Relaxed structures from a DFT study of the (21-34) twin boundary in WC-type MoP

They can include metastable forms and reference structures, such as a clean host or a free molecule. Learned potentials proposed many of the starting structures, and made any amorphous part.

One form of the boundary (38 Mo and 38 P atoms), relaxed in r2SCAN:
76
Lattice="6.4437 0 0 -1.5706 7.0371 0 0 0 24.7819" pbc="T T T"
P 3.274 6.345 0.123
Mo 0.873 6.539 0.532
P 0.839 1.361 0.782
Mo 4.854 1.528 1.174
P 3.266 3.402 1.369
Mo 0.863 3.613 1.789
P -0.753 5.459 2.019
Mo 3.303 5.598 2.46
P 3.257 0.357 2.685
Mo 0.877 0.608 3.097
P 5.701 2.489 3.241
Mo 3.219 2.589 3.683
P 1.723 4.466 3.92
Mo -0.645 4.727 4.318
P 4.122 6.501 4.762
Mo 1.722 6.713 5.015
P 1.651 1.684 5.407
Mo 5.664 1.751 5.472
P 4.084 3.642 5.566
P 0.85 4.883 6.628
Mo -0.752 6.7 6.684
Mo 3.223 4.848 7.389
P 4.9 2.849 7.507
Mo 0.884 2.636 7.77
P 2.517 0.8 7.98
Mo 4.859 0.627 8.433
P 4.898 5.856 8.719
Mo 0.867 5.645 9.128
P 2.428 3.774 9.32
Mo 4.87 3.645 9.79
P 0.008 1.775 9.937
Mo 2.415 1.567 10.371
P 2.449 6.767 10.593
Mo 4.858 6.608 11.037
P 0.036 4.755 11.235
Mo 2.447 4.543 11.657
P 4.033 2.694 11.86
Mo 0.005 2.52 12.289
P 1.599 0.692 12.514
Mo 4 0.498 12.923
P 4.034 5.676 13.173
Mo 0.019 5.509 13.565
P 1.607 3.636 13.76
Mo 4.01 3.424 14.18
P 5.626 1.578 14.41
Mo 1.57 1.439 14.851
P 1.616 6.68 15.076
Mo 3.996 6.429 15.488
P -0.828 4.548 15.632
Mo 1.654 4.448 16.074
P 3.15 2.571 16.311
Mo 5.518 2.31 16.709
P 0.751 0.536 17.153
Mo 3.151 0.325 17.406
P 3.222 5.354 17.798
Mo -0.79 5.286 17.863
P 0.789 3.396 17.957
P 4.023 2.154 19.019
Mo 5.625 0.337 19.075
Mo 1.65 2.19 19.78
P -0.027 4.188 19.898
Mo 3.989 4.401 20.161
P 2.356 6.237 20.371
Mo 0.014 6.41 20.824
P -0.025 1.181 21.11
Mo 4.007 1.393 21.519
P 2.445 3.264 21.711
Mo 0.003 3.392 22.181
P 4.865 5.262 22.328
Mo 2.459 5.47 22.762
P 2.424 0.27 22.984
Mo 0.015 0.429 23.428
P 4.837 2.283 23.626
Mo 2.426 2.494 24.048
P 0.84 4.343 24.251
Mo 4.868 4.517 24.68

One form of the boundary (38 Mo and 38 P atoms), relaxed in r2SCAN:
76
Lattice="6.4437 0 0 -1.5706 7.0371 0 0 0 24.8413" pbc="T T T"
Mo 1.189 1.531 0.261
P -0.399 3.378 0.475
Mo 3.64 3.563 0.897
P 2.032 5.403 1.118
Mo -0.374 5.589 1.521
P 6.05 0.424 1.753
Mo 3.632 0.586 2.178
P 2.036 2.42 2.386
Mo -0.352 2.644 2.812
P 4.469 4.484 3.018
Mo 2.056 4.617 3.434
P 0.47 6.464 3.644
Mo 4.513 6.699 4.058
P 4.478 1.547 4.268
Mo 2.048 1.634 4.762
P 0.494 3.438 5.01
Mo 4.523 3.777 5.331
P 2.93 5.556 5.528
Mo 0.445 5.689 5.898
P 0.356 0.485 6.277
Mo 4.497 0.8 6.511
P 2.92 2.747 6.771
Mo 2.1 0.654 7.819
P 2.059 5.842 7.846
Mo 4.526 5.671 8.182
P -0.331 3.797 8.339
Mo 2.078 3.63 8.896
P 3.777 1.805 9.08
Mo -0.352 1.603 9.469
P -0.386 6.743 9.755
Mo 2.105 6.611 10.187
P 3.698 4.759 10.314
Mo -0.341 4.541 10.757
P 1.25 2.694 10.996
Mo 3.66 2.553 11.422
P 5.272 0.706 11.615
Mo 1.225 0.487 12.058
P 1.265 5.678 12.256
Mo 3.684 5.506 12.681
P 5.273 3.659 12.896
Mo 1.233 3.475 13.318
P 2.841 1.634 13.539
Mo 5.247 1.448 13.942
P -1.177 6.613 14.173
Mo 1.241 6.451 14.599
P 2.837 4.617 14.807
Mo 5.225 4.393 15.233
P 0.404 2.554 15.439
Mo 2.817 2.42 15.855
P 4.403 0.573 16.064
Mo 0.36 0.338 16.478
P 0.395 5.49 16.689
Mo 2.825 5.404 17.182
P 4.379 3.599 17.431
Mo 0.35 3.26 17.752
P 1.943 1.481 17.948
Mo 4.428 1.349 18.318
P 4.517 6.553 18.697
Mo 0.376 6.237 18.932
P 1.953 4.29 19.191
Mo 2.773 6.383 20.24
P 2.814 1.195 20.267
Mo 0.347 1.366 20.603
P 5.204 3.24 20.76
Mo 2.795 3.407 21.317
P 1.096 5.232 21.5
Mo 5.225 5.434 21.89
P 5.259 0.294 22.176
Mo 2.768 0.426 22.607
P 1.175 2.278 22.735
Mo 5.214 2.497 23.178
P 3.623 4.343 23.417
Mo 1.213 4.484 23.843
P -0.399 6.331 24.035
Mo 3.648 6.55 24.479
P 3.608 1.359 24.676

One form of the boundary (76 Mo and 76 P atoms), relaxed in r2SCAN:
152
Lattice="6.4437 0 0 -3.1413 14.0742 0 0 0 24.8096" pbc="T T T"
Mo -0.335 5.542 0.323
Mo -1.907 12.566 0.365
P 6.091 0.356 0.542
P 4.511 7.377 0.577
Mo 3.681 0.519 0.963
Mo 2.105 7.56 1.015
P 2.08 2.375 1.158
P 0.496 9.39 1.235
Mo -0.355 2.586 1.546
Mo -1.907 9.597 1.648
P 4.496 4.436 1.793
P 2.936 11.452 1.864
Mo 2.101 4.605 2.199
Mo 0.519 11.604 2.28
P 0.504 6.426 2.476
P -1.058 13.458 2.495
Mo 4.553 6.624 2.902
Mo 2.958 13.675 2.854
P 4.484 1.504 3.052
P 2.945 8.503 3.156
Mo 2.094 1.607 3.478
P 0.468 3.524 3.589
Mo 0.517 8.606 3.617
P -1.052 10.384 3.811
Mo 4.524 3.751 4.121
Mo 2.988 10.74 4.199
P 2.933 5.536 4.391
P 1.408 12.551 4.36
Mo 0.437 5.6 4.75
Mo -1.077 12.564 4.817
P 0.446 0.232 5.068
P -1.095 7.452 5.159
Mo 4.62 0.825 5.329
Mo 2.986 7.771 5.437
P 2.9 2.8 5.62
P 1.367 9.647 5.634
Mo 0.432 2.577 5.659
Mo 2.17 0.705 6.647
P 1.944 5.899 6.696
P 0.581 12.936 6.66
Mo 3.004 12.723 6.948
Mo 4.405 5.751 7.022
P -1.936 10.827 7.051
P -0.44 3.979 7.209
P 2.105 8.802 7.729
Mo 0.482 10.723 7.651
Mo 2.088 3.687 7.757
P 3.77 1.857 7.984
Mo 4.453 8.677 8.245
Mo -0.343 1.687 8.318
P -0.337 6.876 8.465
P -1.971 13.831 8.565
Mo 2.032 6.672 8.959
Mo 0.508 13.689 9
P 2.109 11.829 9.087
P 3.685 4.837 9.173
Mo -1.936 11.611 9.514
Mo -0.364 4.656 9.578
P -0.351 9.78 9.717
P 1.218 2.781 9.843
Mo 2.076 9.609 10.149
Mo 3.647 2.612 10.264
P 5.236 0.748 10.448
P 3.675 7.806 10.393
Mo -0.383 7.588 10.829
Mo 1.194 0.565 10.855
P -0.362 12.76 11.042
P 1.226 5.756 11.085
Mo 3.641 5.592 11.496
Mo 2.073 12.586 11.461
P 3.662 10.73 11.633
P 5.247 3.736 11.72
Mo -0.374 10.552 12.076
Mo 1.198 3.548 12.152
P 1.239 8.722 12.285
P 2.799 1.7 12.36
Mo 3.637 8.532 12.727
Mo 5.21 1.508 12.77
P -2.788 13.719 12.947
P -1.209 6.697 12.981
Mo 1.197 6.514 13.42
Mo -0.379 13.555 13.368
P 2.806 4.684 13.64
P 1.222 11.699 13.563
Mo 3.657 11.489 13.951
Mo 5.209 4.477 14.053
P -1.194 9.638 14.198
P 0.367 2.622 14.269
Mo 1.202 9.469 14.604
Mo 2.784 2.471 14.685
P 4.361 0.617 14.9
P 2.798 7.648 14.881
Mo 0.344 0.4 15.259
Mo -1.251 7.45 15.307
P -1.182 12.571 15.457
P 0.357 5.572 15.561
Mo 1.208 12.468 15.883
Mo 2.785 5.468 16.022
P 2.835 10.55 15.994
P 4.354 3.691 16.216
Mo -1.221 10.324 16.526
Mo 0.314 3.334 16.604
P 1.895 1.523 16.765
P 0.369 8.539 16.796
Mo 4.38 1.51 17.222
Mo 2.865 8.474 17.155
P 2.857 13.842 17.473
P 4.398 6.622 17.564
Mo -1.318 13.249 17.734
Mo 0.316 6.303 17.842
P 1.935 4.427 18.039
P 0.402 11.274 18.025
Mo 2.87 11.497 18.064
P 2.721 1.138 19.064
P 1.359 8.175 19.101
Mo 1.132 13.369 19.052
Mo 0.299 1.351 19.353
Mo -1.103 8.323 19.427
P 5.238 3.247 19.456
P 3.742 10.095 19.614
Mo 2.82 3.351 20.056
P 1.197 5.273 20.134
Mo 1.214 10.387 20.162
P -0.467 12.217 20.389
Mo -1.151 5.397 20.65
Mo 3.646 12.387 20.722
P 3.639 7.198 20.87
P 5.274 0.244 20.97
Mo 2.795 0.386 21.405
Mo 1.27 7.403 21.364
P 1.193 2.245 21.491
P -0.382 9.237 21.578
Mo 5.239 2.463 21.919
Mo 3.666 9.418 21.983
P 3.654 4.294 22.122
P 2.084 11.293 22.248
Mo 1.226 4.465 22.554
Mo -0.345 11.462 22.669
P -0.373 6.269 22.798
P -1.934 13.327 22.852
Mo 3.685 6.487 23.234
Mo 2.108 13.51 23.26
P 3.665 1.314 23.447
P 2.076 8.318 23.49
Mo 1.229 1.488 23.866
Mo -0.339 8.482 23.901
P -0.359 3.344 24.038
P -1.944 10.338 24.125
Mo 3.676 3.523 24.481
Mo 2.104 10.526 24.557
P 2.064 5.352 24.69
P 0.503 12.374 24.765

One form of the boundary (38 Mo and 38 P atoms), relaxed in r2SCAN:
76
Lattice="6.4437 0 0 -1.5706 7.0371 0 0 0 24.7764" pbc="T T T"
P 3.01 1.739 0.082
Mo 0.604 1.93 0.52
P 5.452 3.764 0.726
Mo 3.047 3.953 1.143
P 1.445 5.808 1.375
Mo -0.997 6.006 1.744
P 5.432 0.819 2.01
Mo 3.036 1.003 2.41
P 1.447 2.84 2.655
Mo 5.483 3.021 3.067
P 3.86 4.919 3.246
Mo 1.461 5.026 3.681
P -0.155 6.906 3.805
Mo 5.474 0.13 4.371
P 3.879 1.957 4.609
Mo 1.36 1.975 4.93
P -0.174 3.721 5.362
Mo 3.899 4.26 5.534
P 2.249 6.117 5.84
Mo -0.207 5.979 5.915
P 2.721 2.547 6.857
Mo 5.119 2.204 7.156
P 0.201 0.379 7.323
Mo 2.724 0.267 7.834
P 2.774 5.381 7.984
Mo 5.105 5.25 8.468
P 0.309 3.419 8.624
Mo 2.689 3.237 9.123
P 4.342 1.372 9.313
Mo 0.295 1.187 9.686
P 0.307 6.374 9.925
Mo 2.72 6.186 10.351
P 4.305 4.35 10.595
Mo 0.263 4.165 10.978
P 1.84 2.309 11.213
Mo 4.268 2.136 11.637
P 5.877 0.281 11.809
Mo 1.831 0.1 12.267
P 1.863 5.298 12.471
Mo 4.269 5.108 12.908
P -0.579 3.273 13.115
Mo 1.826 3.085 13.532
P 3.428 1.229 13.763
Mo 5.87 1.031 14.133
P -0.558 6.218 14.398
Mo 1.837 6.034 14.798
P 3.426 4.197 15.043
Mo -0.61 4.016 15.455
P 1.013 2.118 15.634
Mo 3.412 2.011 16.069
P 5.028 0.131 16.193
Mo -0.601 6.907 16.759
P 0.994 5.08 16.997
Mo 3.513 5.062 17.318
P 5.047 3.316 17.751
Mo 0.974 2.777 17.922
P 2.624 0.921 18.228
Mo 5.08 1.058 18.303
P 2.152 4.49 19.245
Mo -0.246 4.833 19.544
P 4.672 6.658 19.711
Mo 2.149 6.77 20.222
P 2.099 1.656 20.372
Mo -0.232 1.787 20.856
P 4.564 3.618 21.012
Mo 2.184 3.8 21.511
P 0.531 5.665 21.702
Mo 4.578 5.85 22.074
P 4.566 0.663 22.313
Mo 2.153 0.851 22.74
P 0.568 2.687 22.983
Mo 4.61 2.872 23.366
P 3.033 4.728 23.602
Mo 0.605 4.901 24.025
P -1.004 6.756 24.197
Mo 3.042 6.938 24.655

The cleaved cell (38 Mo and 38 P atoms, net moment 1.4 μB), relaxed in r2SCAN:
76
Lattice="6.4437 0 0 -1.5706 7.0371 0 0 0 37.7819" pbc="T T F"
P 2.544 0.673 6.791
Mo 4.811 0.548 7.386
P 4.836 5.722 7.389
P 2.418 3.778 8.004
Mo 0.773 5.636 7.963
P 0.023 1.821 8.587
Mo 4.797 3.608 8.561
Mo 2.374 1.559 9.079
P 2.412 6.705 9.357
Mo 4.859 6.576 9.754
P -0.038 4.681 9.991
Mo 2.404 4.489 10.387
P 3.986 2.653 10.588
Mo -0.045 2.453 11.023
P 1.559 0.643 11.24
Mo 3.949 0.46 11.665
P 4 5.645 11.875
Mo -0.026 5.464 12.313
P 1.556 3.587 12.486
Mo 3.965 3.388 12.915
P 5.579 1.538 13.137
Mo 1.527 1.386 13.584
P 1.575 6.63 13.81
Mo 3.959 6.382 14.212
P -0.874 4.501 14.363
Mo 1.61 4.396 14.808
P 3.11 2.52 15.041
Mo 5.483 2.266 15.44
P 0.71 0.488 15.886
Mo 3.11 0.278 16.142
P 3.186 5.306 16.526
Mo -0.828 5.237 16.594
P 0.753 3.344 16.692
Mo 5.583 0.288 17.808
P 3.985 2.107 17.751
Mo 1.613 2.143 18.516
P -0.061 4.144 18.63
Mo 3.952 4.353 18.899
P 2.317 6.184 19.099
Mo -0.023 6.364 19.559
P -0.065 1.133 19.839
Mo 3.967 1.343 20.253
P 2.41 3.213 20.448
Mo -0.031 3.347 20.913
P 4.83 5.212 21.059
Mo 2.421 5.418 21.499
P 2.387 0.216 21.718
Mo -0.02 0.384 22.155
P 4.805 2.237 22.348
Mo 2.399 2.44 22.797
P 0.807 4.284 22.993
Mo 4.83 4.466 23.415
P 3.242 6.31 23.622
Mo 0.828 6.489 24.052
P 0.808 1.3 24.287
Mo 4.837 1.497 24.679
P 3.23 3.361 24.908
Mo 0.807 3.527 25.323
P -0.785 5.37 25.547
Mo 3.263 5.577 25.952
P 3.237 0.407 26.152
Mo 0.844 0.531 26.638
P 5.663 2.352 26.822
Mo 3.239 2.599 27.233
P 1.569 4.545 27.411
Mo -0.871 4.562 27.853
P 4.096 6.454 28.152
Mo 1.78 6.754 28.455
P 1.641 1.581 28.864
Mo 5.657 1.7 29.058
P 3.825 3.183 29.579
Mo 1.519 3.926 29.616
Mo -0.343 6.423 29.777
Mo 3.789 5.475 30.279
P -0.691 3.982 30.568
P 1.65 6.048 30.991

The cleaved cell (38 Mo and 38 P atoms, net moment 1.2 μB), relaxed in r2SCAN:
76
Lattice="6.4437 0 0 -1.5706 7.0371 0 0 0 37.7819" pbc="T T F"
P 0.866 4.851 6.954
Mo -0.728 6.742 6.993
P 4.872 2.856 7.536
Mo 3.238 4.761 7.56
P 2.514 0.933 8.11
Mo 0.791 2.702 8.123
Mo 4.853 0.675 8.708
P 4.835 5.854 8.893
Mo 0.857 5.696 9.327
P 2.417 3.8 9.525
Mo 4.854 3.623 9.948
P -0.008 1.78 10.168
Mo 2.415 1.575 10.579
P 2.441 6.793 10.786
Mo 4.856 6.599 11.247
P 0.019 4.755 11.414
Mo 2.435 4.571 11.869
P 4.017 2.712 12.047
Mo -0.013 2.531 12.497
P 1.591 0.695 12.712
Mo 3.992 0.507 13.131
P 4.028 5.693 13.369
Mo 0.019 5.507 13.766
P 1.602 3.641 13.958
Mo 4.008 3.436 14.382
P 5.617 1.58 14.617
Mo 1.566 1.446 15.049
P 1.612 6.683 15.277
Mo 3.992 6.429 15.69
P -0.825 4.555 15.835
Mo 1.658 4.451 16.277
P 3.155 2.575 16.509
Mo 5.522 2.316 16.913
P 0.755 0.538 17.36
Mo 3.156 0.331 17.602
P 3.228 5.358 18.002
Mo -0.786 5.288 18.065
P 0.797 3.399 18.161
P 4.032 2.159 19.22
Mo 5.633 0.34 19.282
Mo 1.658 2.195 19.983
P -0.016 4.196 20.1
Mo 3.999 4.409 20.366
P 2.364 6.241 20.58
Mo 0.022 6.414 21.03
P -0.018 1.19 21.314
Mo 4.014 1.399 21.72
P 2.453 3.271 21.914
Mo 0.014 3.403 22.386
P 4.871 5.27 22.533
Mo 2.466 5.474 22.97
P 2.428 0.283 23.19
Mo 0.017 0.44 23.629
P 4.841 2.294 23.82
Mo 2.444 2.509 24.255
P 0.845 4.345 24.475
Mo 4.866 4.517 24.88
P 3.278 6.352 25.118
Mo 0.871 6.552 25.507
P 0.842 1.387 25.757
Mo 4.865 1.546 26.149
P 3.275 3.407 26.39
Mo 0.902 3.609 26.799
P -0.743 5.43 26.995
Mo 3.296 5.592 27.444
P 3.27 0.432 27.611
Mo 0.87 0.581 28.063
P 5.723 2.472 28.234
Mo 3.28 2.649 28.744
P 1.678 4.463 29.101
Mo -0.733 4.646 29.266
P 4.146 6.431 29.64
Mo 1.726 6.792 29.812
P 1.709 1.522 30.245
Mo 5.731 1.675 30.419
P 4.3 3.467 30.828
